Relaxed structures from a DFT study of (3-aminopropyl)triethoxysilane adsorbed on amorphous SiO2 with 4.1 OH per nm²

They can include metastable forms and reference structures, such as a clean host or a free molecule. Learned potentials proposed many of the starting structures, and made any amorphous part.

A slab (C9H35NO63Si30), relaxed in r2SCAN+rVV10 with the first 34 atoms held:
138
Lattice="12.0481 0 0 -0.1842 12.0409 0 0 0 35" pbc="T T F"
H 6.495 8.504 5
H 1.397 2.37 5.221
H 5.891 4.253 5.189
H 11.44 11.547 5.236
O 0.269 11.591 5.618
O 0.771 2.226 5.933
O 8.161 3.645 6.092
H 10.633 4.226 6.212
Si 6.606 3.958 6.436
Si 6.571 8.685 6.449
Si 0.771 0.764 6.654
O 7.192 10.182 6.744
H 2.94 4.14 6.884
Si 9.444 3.98 7.027
O 5.941 2.668 7.147
O 7.549 7.546 7.092
O 5.076 8.57 7.086
O 2.237 0.405 7.21
O 6.488 5.182 7.481
O 9.145 0.083 7.704
O 11.695 0.874 7.784
O 9.067 5.368 7.81
O 3.884 10.753 7.875
O 9.703 2.679 7.951
Si 7.654 6.183 7.968
Si 7.948 10.878 8
Si 3.326 0.06 8.346
Si 10.2 1.178 8.301
Si 4.285 9.267 8.312
O 8.806 9.659 8.647
O 2.967 8.441 8.835
O 6.863 11.426 9.101
O 5.329 9.28 9.562
O 2.308 11.819 9.685
Si 3.018 4.297 8.329
O 3.041 5.893 8.456
O 4.471 1.159 8.657
Si 5.363 2.51 8.662
O 4.379 3.737 8.993
O 1.799 3.611 9.151
O 7.303 6.468 9.512
Si 2.866 7.019 9.567
O 6.534 2.605 9.784
O 10.355 1.1 9.901
Si 9.173 9.475 10.223
O 1.422 6.784 10.264
O 10.645 10.032 10.509
O 11.726 3.289 10.556
O 4.138 7.035 10.587
O 9.034 3.172 10.741
Si 1.293 3.321 10.665
O 9.005 7.963 10.741
Si 7.089 11.502 10.709
Si 10.447 2.37 10.916
Si 4.989 8.393 10.92
Si 7.605 2.436 10.989
Si 7.678 7.052 10.964
Si 1.992 0.29 11.13
O 7.968 0.861 11.052
O 8.129 10.341 11.112
O 1.952 1.924 11.206
O 0.312 11.81 11.362
O 6.417 7.935 11.529
O 1.705 4.578 11.643
Si 1.181 6.127 11.73
O 5.839 11.37 11.731
Si 11.393 10.615 11.815
O 4.025 9.251 11.897
O 8.006 5.883 12
O 11.71 6.169 12.294
O 2.742 11.614 12.251
O 10.734 1.815 12.394
O 0.206 9.357 12.356
O 7.063 2.793 12.47
O 1.943 7.195 12.712
O 10.336 11.253 12.889
Si 3.364 10.287 12.956
Si 1.127 8.473 13.348
H 7.89 10.263 13.387
Si 5.926 11.352 13.386
Si 10.27 0.723 13.486
H 4.146 3.822 13.528
O 9.354 4.15 13.486
Si 8.584 5.586 13.489
O 8.736 1.069 13.85
Si 7.36 1.956 13.858
H 1.765 3.122 13.908
Si 11.281 6.479 13.857
O 9.691 6.747 13.859
O 2.268 9.495 13.87
O 7.076 10.333 13.897
O 6.212 0.808 13.952
H 10.16 4.121 14.024
O 4.531 10.762 13.953
H 2.896 1.771 14.096
H 4.691 6.93 14.406
O 0.09 7.775 14.396
H 5.72 8.229 14.374
C 2.578 2.727 14.519
C 3.751 3.682 14.537
H 6.643 6.282 14.54
O 7.39 5.531 14.555
O 11.213 0.796 14.804
O 11.578 5.169 14.759
N 5.564 7.306 14.769
H 7.242 3.871 15.006
O 3.386 4.995 15
O 7.211 2.898 15.144
H 4.566 3.298 15.158
H 11.098 1.548 15.388
H 0.29 5.098 15.388
H 2.191 2.54 15.522
H 2.732 7.646 15.486
C 5.558 7.347 16.24
Si 2.919 5.484 16.475
C 3.007 7.333 16.497
H 6.466 7.871 16.547
O 1.347 4.96 16.634
H 5.657 6.316 16.591
H 4.306 9.054 16.637
C 4.339 7.989 16.888
H 2.205 7.72 17.135
H 5.776 3.11 17.24
H 11.013 3.908 17.215
H 3.289 2.883 17.437
O 3.786 4.889 17.717
H 0.05 6.079 17.786
C 0.607 5.139 17.855
C 11.717 3.97 18.046
H 4.473 7.919 17.972
H 0.229 3.036 18.109
C 3.85 3.519 18.131
C 5.29 3.071 18.216
H 5.342 2.043 18.58
H 1.308 5.22 18.692
H 5.842 3.711 18.906
H 11.145 4.094 18.967
H 3.363 3.446 19.109

A slab (C9H35NO63Si30), relaxed in r2SCAN+rVV10 with the first 34 atoms held:
138
Lattice="12.0481 0 0 -0.1842 12.0409 0 0 0 35" pbc="T T F"
H 6.495 8.504 5
H 1.397 2.37 5.221
H 5.891 4.253 5.189
H 11.44 11.547 5.236
O 0.269 11.591 5.618
O 0.771 2.226 5.933
O 8.161 3.645 6.092
H 10.633 4.226 6.212
Si 6.606 3.958 6.436
Si 6.571 8.685 6.449
Si 0.771 0.764 6.654
O 7.192 10.182 6.744
H 2.94 4.14 6.884
Si 9.444 3.98 7.027
O 5.941 2.668 7.147
O 7.549 7.546 7.092
O 5.076 8.57 7.086
O 2.237 0.405 7.21
O 6.488 5.182 7.481
O 9.145 0.083 7.704
O 11.695 0.874 7.784
O 9.067 5.368 7.81
O 3.884 10.753 7.875
O 9.703 2.679 7.951
Si 7.654 6.183 7.968
Si 7.948 10.878 8
Si 3.326 0.06 8.346
Si 10.2 1.178 8.301
Si 4.285 9.267 8.312
O 8.806 9.659 8.647
O 2.967 8.441 8.835
O 6.863 11.426 9.101
O 5.329 9.28 9.562
O 2.308 11.819 9.685
Si 3.021 4.297 8.329
O 3.032 5.893 8.453
O 4.472 1.163 8.661
Si 5.369 2.513 8.67
O 4.387 3.744 8.992
O 1.81 3.603 9.155
O 7.309 6.419 9.532
Si 2.855 7.018 9.567
O 6.526 2.617 9.818
O 10.35 1.093 9.902
Si 9.192 9.463 10.215
O 1.409 6.779 10.259
O 11.723 3.279 10.532
O 10.677 9.987 10.497
O 4.133 7.029 10.58
Si 1.288 3.317 10.663
O 8.992 7.95 10.707
Si 7.108 11.487 10.705
O 9.043 3.177 10.777
Si 10.454 2.363 10.912
Si 4.96 8.402 10.911
O 7.972 0.855 11.035
Si 7.614 2.427 11.012
Si 7.648 7.074 10.964
Si 2.001 0.283 11.137
O 8.174 10.353 11.106
O 1.936 1.918 11.212
O 0.326 11.782 11.359
O 6.404 7.998 11.493
O 1.669 4.576 11.646
Si 1.155 6.131 11.73
O 5.864 11.329 11.729
O 3.969 9.262 11.85
Si 11.432 10.562 11.802
O 7.917 6.031 12.158
O 11.689 6.197 12.297
O 0.247 9.314 12.347
O 2.751 11.626 12.271
O 10.74 1.827 12.401
O 7.144 2.742 12.528
H 4.474 2.918 12.701
O 1.965 7.167 12.702
O 10.381 11.207 12.883
H 4.106 5.361 12.968
Si 3.358 10.276 12.953
Si 1.165 8.436 13.362
Si 5.952 11.269 13.379
Si 10.331 0.689 13.463
H 2.952 3.191 13.544
H 7.989 10.346 13.457
C 4.035 3.303 13.624
Si 8.248 6.441 13.715
O 9.683 7.224 13.696
O 8.778 0.929 13.816
C 4.414 4.753 13.822
Si 11.165 6.589 13.819
Si 7.416 1.84 13.881
H 5.496 4.857 13.94
O 2.276 9.49 13.881
O 7.116 10.231 13.853
O 4.56 10.688 13.939
O 6.261 0.711 13.97
H 7.004 8.287 14.11
H 4.4 2.688 14.45
O 7.097 7.357 14.367
O 0.135 7.75 14.41
O 8.421 5.093 14.603
O 11.081 5.294 14.75
O 11.297 0.915 14.751
H 9.371 4.929 14.807
O 3.751 5.294 14.973
H 7.558 3.7 15.068
H 11.955 4.755 15.132
O 7.342 2.75 15.186
H 1.872 4.187 15.289
H 4.004 7.947 15.35
H 11.343 0.204 15.392
N 1.002 4.159 15.817
H 0.795 3.19 16.04
O 5.932 5.109 16.407
C 4.224 8.071 16.416
Si 4.331 5.382 16.501
H 5.293 8.294 16.506
H 3.601 10.119 16.507
H 1.478 5.973 16.69
H 7.768 6.95 16.95
H 2.324 8.955 16.896
H 3.489 3.186 17.008
C 1.14 4.99 17.029
C 3.387 9.176 17.012
O 3.94 6.846 17.106
H 7.67 4.448 17.215
H 0.141 5.125 17.451
C 6.84 5.095 17.505
C 3.498 4.118 17.587
C 7.337 6.486 17.837
C 2.087 4.45 18.091
H 3.604 9.287 18.076
H 6.521 7.115 18.195
H 4.14 3.906 18.448
H 6.364 4.637 18.382
H 1.64 3.563 18.556
H 8.1 6.435 18.617
H 2.153 5.21 18.875

A slab (C9H35NO63Si30), relaxed in r2SCAN+rVV10 with the first 34 atoms held:
138
Lattice="12.0481 0 0 -0.1842 12.0409 0 0 0 35" pbc="T T F"
H 6.495 8.504 5
H 1.397 2.37 5.221
H 5.891 4.253 5.189
H 11.44 11.547 5.236
O 0.269 11.591 5.618
O 0.771 2.226 5.933
O 8.161 3.645 6.092
H 10.633 4.226 6.212
Si 6.606 3.958 6.436
Si 6.571 8.685 6.449
Si 0.771 0.764 6.654
O 7.192 10.182 6.744
H 2.94 4.14 6.884
Si 9.444 3.98 7.027
O 5.941 2.668 7.147
O 7.549 7.546 7.092
O 5.076 8.57 7.086
O 2.237 0.405 7.21
O 6.488 5.182 7.481
O 9.145 0.083 7.704
O 11.695 0.874 7.784
O 9.067 5.368 7.81
O 3.884 10.753 7.875
O 9.703 2.679 7.951
Si 7.654 6.183 7.968
Si 7.948 10.878 8
Si 3.326 0.06 8.346
Si 10.2 1.178 8.301
Si 4.285 9.267 8.312
O 8.806 9.659 8.647
O 2.967 8.441 8.835
O 6.863 11.426 9.101
O 5.329 9.28 9.562
O 2.308 11.819 9.685
Si 3.009 4.288 8.329
O 2.991 5.883 8.469
O 4.472 1.164 8.662
Si 5.365 2.517 8.668
O 4.381 3.747 8.988
O 1.802 3.563 9.138
O 7.318 6.417 9.535
Si 2.844 7.021 9.572
O 6.533 2.633 9.803
O 10.348 1.089 9.902
Si 9.194 9.473 10.217
O 1.398 6.806 10.279
O 10.68 9.992 10.506
O 11.734 3.258 10.567
O 4.131 7.026 10.573
Si 1.301 3.3 10.658
O 8.997 7.958 10.713
Si 7.105 11.491 10.706
O 9.051 3.174 10.789
Si 10.456 2.341 10.934
Si 4.961 8.397 10.909
O 7.957 0.865 11.033
Si 7.611 2.439 11.003
Si 7.654 7.079 10.964
Si 2.008 0.275 11.14
O 8.173 10.36 11.105
O 1.959 1.912 11.226
O 0.333 11.78 11.368
O 6.406 7.993 11.491
O 1.709 4.578 11.606
Si 1.178 6.12 11.737
O 5.863 11.333 11.733
Si 11.427 10.57 11.818
O 3.975 9.25 11.857
O 7.932 6.043 12.168
O 11.72 6.125 12.348
O 2.763 11.608 12.261
O 10.724 1.801 12.421
O 0.241 9.31 12.355
O 7.117 2.767 12.512
O 1.969 7.161 12.717
O 10.381 11.215 12.89
Si 3.367 10.267 12.959
Si 1.172 8.443 13.363
Si 5.942 11.293 13.384
Si 10.311 0.679 13.52
H 8.01 10.444 13.543
H 1.024 3.077 13.694
Si 8.249 6.457 13.721
O 9.709 7.188 13.726
O 8.729 0.928 13.792
Si 7.384 1.851 13.85
Si 11.195 6.582 13.842
O 2.286 9.484 13.888
O 7.121 10.283 13.88
O 4.562 10.689 13.943
O 6.207 0.75 13.96
H 2.864 1.44 13.984
H 7.024 8.319 14.13
H 2.53 3.855 14.221
O 7.122 7.388 14.378
O 0.152 7.745 14.419
C 1.738 3.161 14.515
O 8.384 5.108 14.629
C 2.307 1.803 14.85
O 11.085 5.314 14.837
O 11.165 0.822 14.859
H 9.316 4.947 14.88
H 7.598 3.717 15.017
H 1.512 1.091 15.071
H 11.855 4.737 15.103
O 7.364 2.771 15.167
O 0.995 3.776 15.597
H 10.732 1.27 15.668
H 3.009 1.859 15.682
H 8.963 2.096 16.411
H 1.366 6.445 16.405
N 9.82 1.855 16.908
H 10.524 3.811 17.132
Si 1.393 3.76 17.199
O 3.021 3.786 17.206
H 11.127 7.06 17.18
H 5.473 2.804 17.282
H 0.552 1.487 17.384
H 9.586 1.056 17.49
C 1.109 6.425 17.469
H 0.222 8.379 17.456
C -0.04 7.362 17.749
C 10.205 2.985 17.774
O 0.738 5.096 17.861
H 2.001 6.719 18.033
H 4.409 1.669 18.123
C 0.633 2.318 18.093
C 4.892 2.646 18.191
H 9.346 3.347 18.352
C 3.862 3.741 18.357
H 4.348 4.716 18.455
C 11.319 2.611 18.741
H 11.757 7.352 18.811
H 1.331 1.979 18.866
H 5.574 2.634 19.044
H 10.992 1.74 19.324
H 3.265 3.579 19.264
H 11.429 3.434 19.45

A slab (C9H35NO63Si30), relaxed in r2SCAN+rVV10 with the first 34 atoms held:
138
Lattice="12.0481 0 0 -0.1842 12.0409 0 0 0 35" pbc="T T F"
H 6.495 8.504 5
H 1.397 2.37 5.221
H 5.891 4.253 5.189
H 11.44 11.547 5.236
O 0.269 11.591 5.618
O 0.771 2.226 5.933
O 8.161 3.645 6.092
H 10.633 4.226 6.212
Si 6.606 3.958 6.436
Si 6.571 8.685 6.449
Si 0.771 0.764 6.654
O 7.192 10.182 6.744
H 2.94 4.14 6.884
Si 9.444 3.98 7.027
O 5.941 2.668 7.147
O 7.549 7.546 7.092
O 5.076 8.57 7.086
O 2.237 0.405 7.21
O 6.488 5.182 7.481
O 9.145 0.083 7.704
O 11.695 0.874 7.784
O 9.067 5.368 7.81
O 3.884 10.753 7.875
O 9.703 2.679 7.951
Si 7.654 6.183 7.968
Si 7.948 10.878 8
Si 3.326 0.06 8.346
Si 10.2 1.178 8.301
Si 4.285 9.267 8.312
O 8.806 9.659 8.647
O 2.967 8.441 8.835
O 6.863 11.426 9.101
O 5.329 9.28 9.562
O 2.308 11.819 9.685
Si 3.019 4.301 8.326
O 3.021 5.896 8.472
O 4.472 1.162 8.658
Si 5.367 2.511 8.671
O 4.381 3.741 8.992
O 1.793 3.61 9.128
O 7.309 6.417 9.533
Si 2.844 7.026 9.579
O 6.519 2.602 9.826
O 10.347 1.1 9.901
Si 9.192 9.461 10.214
O 1.393 6.807 10.277
O 11.701 3.31 10.505
O 10.675 9.987 10.497
Si 1.265 3.33 10.633
O 4.119 7.04 10.596
O 8.995 7.946 10.711
Si 7.111 11.483 10.706
O 9.028 3.179 10.774
Si 10.447 2.375 10.907
Si 4.958 8.408 10.915
Si 7.608 2.419 11.022
Si 7.649 7.072 10.964
Si 1.989 0.293 11.128
O 7.976 0.847 11.057
O 8.164 10.338 11.101
O 1.909 1.926 11.165
O 0.318 11.791 11.355
O 6.4 7.985 11.498
O 1.667 4.59 11.616
Si 1.153 6.14 11.742
O 5.869 11.323 11.733
Si 11.403 10.592 11.808
O 3.977 9.281 11.853
O 7.931 6.023 12.156
O 2.752 11.651 12.265
O 10.758 1.858 12.39
O 11.697 6.17 12.357
O 0.228 9.344 12.357
O 7.138 2.736 12.539
H 3.705 2.756 12.592
O 1.951 7.187 12.717
O 10.324 11.251 12.841
Si 3.368 10.307 12.95
Si 1.165 8.483 13.36
Si 5.982 11.245 13.38
Si 10.402 0.726 13.497
H 8.01 10.299 13.488
H 1.531 3.099 13.632
H 3.565 5.028 13.634
C 3.69 2.869 13.677
H 5.223 4.413 13.748
Si 8.264 6.398 13.716
O 9.689 7.192 13.73
O 7.12 10.175 13.841
O 8.872 1.076 13.922
Si 7.442 1.858 13.905
Si 11.193 6.63 13.859
O 2.291 9.514 13.877
O 4.568 10.716 13.937
O 6.351 0.67 13.989
H 4.383 2.123 14.078
C 4.192 4.245 14.071
H 6.981 8.197 14.166
H 2.044 1.586 14.318
C 2.3 2.648 14.269
O 7.096 7.264 14.403
O 0.143 7.803 14.424
O 8.459 5.029 14.577
O 11.452 0.717 14.695
H 9.375 4.916 14.899
O 11.153 5.383 14.888
H 7.564 3.695 15.088
H 11.797 1.509 15.18
O 7.187 2.796 15.183
H -0.057 5.157 15.373
N 4.041 4.312 15.532
H 4.245 5.242 15.878
H 3.811 0.712 16.042
Si 2.007 3.39 15.963
H 4.717 3.687 15.966
O 0.45 2.681 16.142
O 1.442 4.964 16.073
H 2.481 6.745 16.076
H 9.837 2.885 16.233
C 2.022 6.055 16.795
H 10.274 1.36 17.003
H 0.167 7.143 16.968
C 3.91 0.753 17.129
C 10.298 2.444 17.119
O 2.759 2.878 17.338
C 11.709 2.956 17.302
H 4.864 1.228 17.366
H 1.804 1.039 17.495
H 11.693 4.037 17.478
H 2.804 5.672 17.457
H 3.752 11.766 17.498
C 0.965 6.766 17.608
C 2.758 1.513 17.755
H 9.688 2.712 17.984
H 1.411 7.616 18.127
H 0.127 2.491 18.18
H 0.536 6.095 18.353
H 2.845 1.516 18.845

A slab (H12O60Si29), relaxed in r2SCAN+rVV10 with the first 34 atoms held:
101
Lattice="12.0481 0 0 -0.1842 12.0409 0 0 0 28" pbc="T T F"
H 6.495 8.504 5
H 1.397 2.37 5.221
H 5.891 4.253 5.189
H 11.44 11.547 5.236
O 0.269 11.591 5.618
O 0.771 2.226 5.933
O 8.161 3.645 6.092
H 10.633 4.226 6.212
Si 6.606 3.958 6.436
Si 6.571 8.685 6.449
Si 0.771 0.764 6.654
O 7.192 10.182 6.744
H 2.94 4.14 6.884
Si 9.444 3.98 7.027
O 5.941 2.668 7.147
O 7.549 7.546 7.092
O 5.076 8.57 7.086
O 2.237 0.405 7.21
O 6.488 5.182 7.481
O 9.145 0.083 7.704
O 11.695 0.874 7.784
O 9.067 5.368 7.81
O 3.884 10.753 7.875
O 9.703 2.679 7.951
Si 7.654 6.183 7.968
Si 7.948 10.878 8
Si 3.326 0.06 8.346
Si 10.2 1.178 8.301
Si 4.285 9.267 8.312
O 8.806 9.659 8.647
O 2.967 8.441 8.835
O 6.863 11.426 9.101
O 5.329 9.28 9.562
O 2.308 11.819 9.685
Si 3.012 4.296 8.331
O 3.021 5.893 8.461
O 4.47 1.162 8.656
Si 5.362 2.513 8.663
O 4.378 3.742 8.989
O 1.798 3.609 9.159
O 7.308 6.463 9.516
Si 2.858 7.022 9.571
O 6.535 2.615 9.784
O 10.347 1.095 9.902
Si 9.183 9.481 10.221
O 1.412 6.795 10.276
O 10.66 10.023 10.503
O 11.724 3.279 10.558
O 4.135 7.033 10.584
Si 1.291 3.317 10.672
O 9.003 7.969 10.745
Si 7.088 11.499 10.708
O 9.034 3.171 10.758
Si 10.445 2.361 10.921
Si 4.975 8.399 10.921
Si 7.598 2.44 10.996
Si 7.669 7.071 10.96
Si 2.003 0.289 11.136
O 7.951 0.865 11.059
O 8.147 10.353 11.106
O 1.956 1.925 11.213
O 0.319 11.814 11.359
O 6.406 7.941 11.529
O 1.685 4.582 11.651
Si 1.17 6.131 11.736
O 5.839 11.336 11.719
Si 11.402 10.618 11.809
O 3.992 9.251 11.874
O 7.988 5.913 12.024
O 11.702 6.16 12.329
O 2.748 11.615 12.258
O 10.732 1.815 12.403
O 0.215 9.359 12.353
O 7.061 2.808 12.477
O 1.931 7.185 12.731
O 10.337 11.26 12.872
Si 3.373 10.287 12.961
Si 1.141 8.488 13.355
H 7.941 10.316 13.352
Si 5.943 11.328 13.378
Si 10.254 0.723 13.491
Si 8.578 5.635 13.499
O 9.287 4.182 13.563
O 8.72 1.067 13.843
O 6.194 0.796 13.913
Si 7.335 1.94 13.853
Si 11.276 6.525 13.877
O 9.684 6.775 13.887
O 2.277 9.501 13.878
O 7.138 10.363 13.879
O 4.557 10.727 13.944
H 10.074 4.114 14.121
O 0.09 7.807 14.403
O 7.369 5.614 14.592
H 6.693 6.295 14.566
O 11.17 0.837 14.822
O 11.535 5.241 14.855
H 7.191 3.811 15.076
O 7.193 2.847 15.166
H 0.369 5.071 15.19
H 10.751 1.158 15.621

The free adsorbate (C9H23NO3Si), relaxed in r2SCAN+rVV10:
37
C9H23NO3Si
N 2.064 2.493 -2.122
C 2.301 2.314 -0.694
C 1.22 2.846 0.254
C -0.19 2.304 -0.025
Si -0.34 0.463 -0.124
O 0.153 0.01 -1.612
C 0.577 -1.294 -1.998
C -0.599 -2.197 -2.309
O 0.587 -0.181 1.065
C 0.472 -1.503 1.585
C 1.85 -2.057 1.864
O -1.881 -0.078 0.04
C -2.629 0.097 1.24
C -3.482 -1.127 1.485
H 1.843 3.461 -2.328
H 1.271 1.931 -2.408
H 2.439 1.243 -0.519
H 3.252 2.791 -0.44
H 1.509 2.591 1.278
H 1.205 3.941 0.196
H -0.57 2.704 -0.972
H -0.881 2.669 0.743
H 1.208 -1.168 -2.881
H 1.204 -1.727 -1.21
H -1.21 -1.764 -3.101
H -1.233 -2.33 -1.431
H -0.245 -3.176 -2.638
H -0.07 -2.149 0.884
H -0.116 -1.464 2.509
H 2.381 -1.413 2.566
H 2.436 -2.117 0.946
H 1.778 -3.058 2.295
H -1.957 0.269 2.092
H -3.259 0.987 1.134
H -4.144 -1.3 0.636
H -4.091 -0.997 2.381
H -2.856 -2.011 1.617
